Relaxed point defects in BaMnO3 (P63/mmc)

Each is one defect in a periodic cell, named by the atoms that it adds and removes. Nearby atoms may have rearranged, and its site needn't be the most stable one. Unless it was free, the lattice is the bulk crystal's, which may come from another functional.

One O vacancy (Ba16Mn16O47), relaxed in r2SCAN:
79
Lattice="-5.6368 0 9.1955 0 0 -18.391 5.6368 -9.7633 0" pbc="T T T"
Ba 0 -0.876 -13.943
O 4.226 -8.219 -13.784
Ba 2.823 -5.707 -13.8
O 1.414 -3.276 -13.788
Ba 2.751 -8.977 -11.501
O 1.227 -6.624 -11.501
Ba 0 -4.064 -11.501
O -1.589 -1.717 -11.501
Mn 0 -7.328 -10.234
Mn -2.82 -2.448 -10.236
O 4.226 -8.219 -9.218
O 1.407 -8.148 -9.201
O 0 -5.714 -9.204
Ba 2.823 -5.707 -9.202
O -1.414 -3.276 -9.214
O 1.414 -3.276 -9.214
O -2.827 -0.834 -9.198
Ba 0 -0.876 -9.059
Mn 2.823 -8.973 -8.17
Mn 0 -4.079 -8.172
O 1.588 -9.678 -6.903
O 4.049 -9.678 -6.904
O 2.818 -7.55 -6.903
Ba 0 -7.328 -6.912
O -1.23 -4.777 -6.917
O 1.23 -4.777 -6.917
O 0 -2.635 -6.946
Ba -2.818 -2.466 -6.903
Mn 2.814 -8.973 -5.636
Mn 0 -4.064 -5.645
O 0 -5.613 -4.65
O 1.411 -8.219 -4.589
O 4.229 -8.148 -4.605
Ba 2.814 -5.707 -4.605
O -1.412 -3.248 -4.61
O 1.412 -3.248 -4.61
O -2.81 -0.834 -4.609
Ba 0 -0.83 -4.62
Mn 0 -7.331 -3.62
Mn -2.817 -2.448 -3.57
Ba 2.886 -8.977 -2.306
O -1.233 -6.777 -2.306
O 1.233 -6.777 -2.306
Ba 0 -4.089 -2.306
O -2.817 -3.868 -2.306
O -4.048 -1.717 -2.306
O -1.583 -1.748 -2.306
Mn 0 -7.331 -0.991
Mn -2.817 -2.448 -1.041
O 1.411 -8.219 -0.023
O 4.229 -8.148 -0.006
Ba 2.814 -5.707 -0.007
O 0 -5.613 0.039
O -1.412 -3.248 -0.001
O 1.412 -3.248 -0.001
O -2.81 -0.834 -0.002
Ba 0 -0.83 0.008
Mn 2.814 -8.973 1.025
Mn 0 -4.064 1.034
O 1.588 -9.678 2.292
O 4.049 -9.678 2.292
O 2.818 -7.55 2.292
Ba 0 -7.328 2.301
O -1.23 -4.777 2.306
O 1.23 -4.777 2.306
O 0 -2.635 2.335
Ba -2.818 -2.466 2.292
Mn 2.823 -8.973 3.559
Mn 0 -4.079 3.561
O 1.407 -8.148 4.59
O 0 -5.714 4.592
O -1.414 -3.276 4.603
O -2.827 -0.834 4.586
Mn 0 -7.328 5.622
Mn -2.82 -2.448 5.625
O 0 -8.753 6.89
O -1.227 -6.624 6.89
O -2.82 -3.868 6.89
O -4.054 -1.748 6.89
